Relaxed structures from a DFT study of atomic F adsorbed on bare GaP(110)

They can include metastable forms and reference structures, such as a clean host or a free molecule. Learned potentials proposed many of the starting structures, and made any amorphous part.

A slab (FGa30P30, net moment 1 μB), relaxed in r2SCAN+rVV10 with the first 24 atoms held:
61
Lattice="11.5331 0 0 0 10.8735 0 0 0 25" pbc="T T F"
P 1.923 1.507 5
P 5.767 1.509 5
P 9.61 1.507 5
P 1.922 6.945 5.001
P 5.767 6.945 5
P 9.611 6.945 5.001
Ga 0 0.376 5.609
Ga 3.845 0.375 5.609
Ga 7.688 0.375 5.609
Ga 0 5.812 5.609
Ga 3.845 5.813 5.609
Ga 7.689 5.813 5.609
Ga 1.923 2.694 7.054
Ga 5.767 2.695 7.055
Ga 9.611 2.694 7.054
P 0 4.058 7.123
P 3.844 4.06 7.124
P 7.689 4.06 7.124
Ga 1.922 8.131 7.055
Ga 5.767 8.131 7.055
Ga 9.611 8.131 7.055
P 0 9.496 7.125
P 3.844 9.496 7.125
P 7.689 9.496 7.125
Ga 7.696 0 9.042
P 1.921 1.382 9.045
P 5.762 1.361 9.02
P 9.614 1.377 9.046
Ga 0.002 5.43 9.049
Ga 7.687 5.444 9.047
P 1.917 6.822 9.048
P 9.616 6.814 9.041
Ga 3.838 5.442 9.051
P 5.764 6.824 9.054
Ga 0.006 10.87 9.055
Ga 3.828 10.868 9.058
P 7.697 9.466 10.944
Ga 5.748 2.73 10.955
Ga 9.61 2.695 11.029
P 0.006 4.044 10.964
P 3.823 4.065 10.979
P 7.687 4.056 10.968
Ga 1.934 8.133 11.046
Ga 9.633 8.118 11.032
P 0.006 9.508 10.989
P 3.84 9.527 10.97
Ga 1.923 2.656 11.057
Ga 5.734 8.137 11.056
Ga 7.817 0.313 12.476
Ga 0.011 0.384 12.526
Ga 0.006 5.801 12.475
Ga 3.838 5.83 12.499
Ga 7.678 5.822 12.476
P 5.724 1.239 12.769
Ga 3.627 0.031 12.889
P 1.887 1.549 13.129
P 9.623 1.534 13.119
P 1.909 6.949 13.101
P 9.613 6.934 13.082
P 5.767 6.952 13.108
F 3.776 9.8 14.265

A slab (FGa30P30, net moment 1 μB), relaxed in r2SCAN+rVV10 with the first 24 atoms held:
61
Lattice="11.5331 0 0 0 10.8735 0 0 0 25" pbc="T T F"
P 1.923 1.507 5
P 5.767 1.509 5
P 9.61 1.507 5
P 1.922 6.945 5.001
P 5.767 6.945 5
P 9.611 6.945 5.001
Ga 0 0.376 5.609
Ga 3.845 0.375 5.609
Ga 7.688 0.375 5.609
Ga 0 5.812 5.609
Ga 3.845 5.813 5.609
Ga 7.689 5.813 5.609
Ga 1.923 2.694 7.054
Ga 5.767 2.695 7.055
Ga 9.611 2.694 7.054
P 0 4.058 7.123
P 3.844 4.06 7.124
P 7.689 4.06 7.124
Ga 1.922 8.131 7.055
Ga 5.767 8.131 7.055
Ga 9.611 8.131 7.055
P 0 9.496 7.125
P 3.844 9.496 7.125
P 7.689 9.496 7.125
Ga 3.83 0.004 9.035
P 5.771 1.352 9.017
P 9.61 1.379 9.047
Ga 3.843 5.449 9.046
P 1.914 6.818 9.041
P 1.916 1.383 9.052
Ga 7.698 5.441 9.051
Ga 11.531 5.431 9.05
P 5.771 6.821 9.053
P 9.616 6.824 9.05
Ga 7.707 10.859 9.068
Ga 11.527 10.871 9.055
Ga 5.779 2.733 10.914
P 3.839 9.472 10.937
Ga 1.922 2.704 11.036
P 11.521 4.049 10.972
P 3.844 4.068 10.973
P 7.711 4.054 10.981
Ga 1.898 8.127 11.028
Ga 5.804 8.141 11.042
Ga 9.585 8.149 11.036
P 7.686 9.546 11.007
P 11.524 9.514 10.992
Ga 9.609 2.636 11.066
Ga 3.7 0.302 12.471
Ga 11.524 0.393 12.53
Ga 3.848 5.83 12.484
Ga 7.689 5.818 12.494
Ga 11.527 5.811 12.478
P 5.82 1.249 12.776
Ga 7.881 10.851 12.986
P 1.914 1.54 13.13
P 9.644 1.537 13.145
P 1.917 6.948 13.087
P 5.768 6.956 13.098
P 9.612 6.952 13.091
F 5.704 2.253 14.036
